Relaxed crystal structures

Nd2MoO4(SeO3)2 (P-1), relaxed in r2SCAN:
{"group": "P-1", "cell": {"a": 5.38, "b": 6.917, "c": 12.631, "alpha": 85.59, "beta": 83.85, "gamma": 70.04}, "sites": [["Nd", "2i", 0.0858, 0.3857, 0.3523], ["Nd", "2i", 0.1678, 0.197, 0.048], ["Mo", "2i", 0.3633, 0.7768, 0.4405], ["Se", "2i", 0.2616, 0.9254, 0.7765], ["Se", "2i", 0.3963, 0.6038, 0.132], ["O", "2i", 0.1202, 0.7362, 0.7794], ["O", "2i", 0.1443, 0.993, 0.9039], ["O", "2i", 0.145, 0.6274, 0.4694], ["O", "2i", 0.176, 0.0228, 0.3931], ["O", "2i", 0.1835, 0.6649, 0.2417], ["O", "2i", 0.1852, 0.5586, 0.0467], ["O", "2i", 0.3575, 0.3437, 0.6468], ["O", "2i", 0.4148, 0.2158, 0.2029], ["O", "2i", 0.4364, 0.832, 0.0812], ["O", "2i", 0.4786, 0.7854, 0.5648]]}

Lu2MoO4(SeO3)2 (P-1), relaxed in r2SCAN:
{"group": "P-1", "cell": {"a": 5.246, "b": 6.666, "c": 11.904, "alpha": 86.24, "beta": 84.16, "gamma": 69.89}, "sites": [["Lu", "2i", 0.0898, 0.3872, 0.3531], ["Lu", "2i", 0.167, 0.1953, 0.047], ["Mo", "2i", 0.3661, 0.7723, 0.4332], ["Se", "2i", 0.2567, 0.921, 0.7727], ["Se", "2i", 0.4028, 0.6049, 0.1319], ["O", "2i", 0.1105, 0.7239, 0.7809], ["O", "2i", 0.1233, 0.9983, 0.9055], ["O", "2i", 0.136, 0.6244, 0.4726], ["O", "2i", 0.1753, 0.0318, 0.3892], ["O", "2i", 0.1931, 0.6687, 0.2522], ["O", "2i", 0.1721, 0.562, 0.0464], ["O", "2i", 0.3352, 0.3483, 0.6551], ["O", "2i", 0.4113, 0.2225, 0.2001], ["O", "2i", 0.4479, 0.8407, 0.0783], ["O", "2i", 0.4881, 0.7776, 0.5652]]}

Lu4W3Mo3O24 (C2), relaxed in r2SCAN:
{"group": "C2", "cell": {"a": 7.469, "b": 11.183, "c": 11.162, "beta": 109.22}, "sites": [["Lu", "4c", 0.3344, 0.379, 0.1597], ["Lu", "4c", 0.6678, 0.6252, 0.3421], ["W", "2a", 0, 0.1317, 0], ["Mo", "2b", 0, 0.873, 0.5], ["Mo", "4c", 0.1488, 0.3909, 0.8065], ["W", "4c", 0.8525, 0.6119, 0.6945], ["O", "4c", 0.1723, 0.0396, 0.9706], ["O", "4c", 0.1308, 0.2095, 0.1451], ["O", "4c", 0.2258, 0.3162, 0.9552], ["O", "4c", 0.367, 0.4545, 0.7928], ["O", "4c", 0.0621, 0.4642, 0.1716], ["O", "4c", 0.0517, 0.2842, 0.6911], ["O", "4c", 0.8272, 0.9631, 0.5286], ["O", "4c", 0.8703, 0.795, 0.3561], ["O", "4c", 0.769, 0.6868, 0.5447], ["O", "4c", 0.6301, 0.55, 0.7079], ["O", "4c", 0.9389, 0.5412, 0.3318], ["O", "4c", 0.9488, 0.7223, 0.8088]]}

Lu3MoO6(BO3) (P63), relaxed in r2SCAN:
{"group": "P6_3", "cell": {"a": 8.425, "c": 5.242}, "sites": [["Lu", "6c", 0.3633, 0.0811, 0.21], ["Mo", "2b", "1/3", "2/3", 0.2476], ["B", "2a", 0, 0, 0.9095], ["O", "6c", 0.1871, 0.0846, 0.9027], ["O", "6c", 0.1957, 0.4631, 0.0376], ["O", "6c", 0.1313, 0.5191, 0.4843]]}

Lu4W3Mo3O24 (P21212), relaxed in r2SCAN:
{"group": "P2_12_12", "cell": {"a": 9.998, "b": 13.79, "c": 9.894}, "sites": [["Lu", "4c", 0.2161, 0.3816, -0.0024], ["Lu", "4c", 0.2829, 0.618, 0.4992], ["W", "2a", 0, 0, 0.2256], ["Mo", "2b", 0, 0.5, 0.7229], ["Mo", "4c", 0.8664, 0.3567, 0.1423], ["W", "4c", 0.633, 0.6442, 0.3555], ["O", "4c", 0.838, 0.1406, 0.8213], ["O", "4c", 0.8818, 0.0611, 0.1226], ["O", "4c", 0.7666, 0.264, 0.0719], ["O", "4c", 0.082, 0.4145, 0.8264], ["O", "4c", 0.8219, 0.4689, 0.0703], ["O", "4c", 0.0368, 0.334, 0.109], ["O", "4c", 0.6592, 0.8613, 0.6815], ["O", "4c", 0.6176, 0.9397, 0.3797], ["O", "4c", 0.731, 0.7374, 0.4298], ["O", "4c", 0.4174, 0.5858, 0.6701], ["O", "4c", 0.678, 0.5313, 0.4277], ["O", "4c", 0.4607, 0.6657, 0.3863]]}

Lu4W3Mo3O24 (P1), relaxed in r2SCAN:
{"group": "P1", "cell": {"a": 6.742, "b": 6.743, "c": 11.142, "alpha": 100.72, "beta": 100.69, "gamma": 112.51}, "sites": [["Lu", "1a", 0.9554, 0.7134, 0.1597], ["Lu", "1a", 0.2872, 0.0446, 0.8414], ["Lu", "1a", 0.04, 0.2909, 0.342], ["Lu", "1a", 0.7087, 0.9576, 0.6591], ["Mo", "1a", 0.8685, 0.1299, 0.0005], ["Mo", "1a", 0.1274, 0.8728, 0.5005], ["Mo", "1a", 0.7577, 0.5405, 0.8054], ["W", "1a", 0.4588, 0.2439, 0.1959], ["W", "1a", 0.2419, 0.4641, 0.696], ["W", "1a", 0.5363, 0.7593, 0.3046], ["O", "1a", 0.1313, 0.2122, 0.9726], ["O", "1a", 0.7856, 0.8678, 0.029], ["O", "1a", 0.9199, 0.3388, 0.1444], ["O", "1a", 0.6621, 0.0804, 0.8561], ["O", "1a", 0.9101, 0.5474, 0.9551], ["O", "1a", 0.4531, 0.0903, 0.0452], ["O", "1a", 0.9142, 0.8218, 0.7922], ["O", "1a", 0.1763, 0.0836, 0.2087], ["O", "1a", 0.5995, 0.5268, 0.172], ["O", "1a", 0.474, 0.4007, 0.8278], ["O", "1a", 0.7676, 0.3353, 0.6907], ["O", "1a", 0.6662, 0.2312, 0.3102], ["O", "1a", 0.8648, 0.7901, 0.5285], ["O", "1a", 0.2097, 0.1352, 0.4723], ["O", "1a", 0.0759, 0.665, 0.356], ["O", "1a", 0.3353, 0.9247, 0.6447], ["O", "1a", 0.0843, 0.4552, 0.5453], ["O", "1a", 0.5432, 0.9134, 0.4555], ["O", "1a", 0.0799, 0.181, 0.7094], ["O", "1a", 0.8193, 0.9197, 0.2922], ["O", "1a", 0.3957, 0.4768, 0.3285], ["O", "1a", 0.521, 0.6036, 0.6698], ["O", "1a", 0.2285, 0.6717, 0.8101], ["O", "1a", 0.329, 0.7723, 0.1903]]}
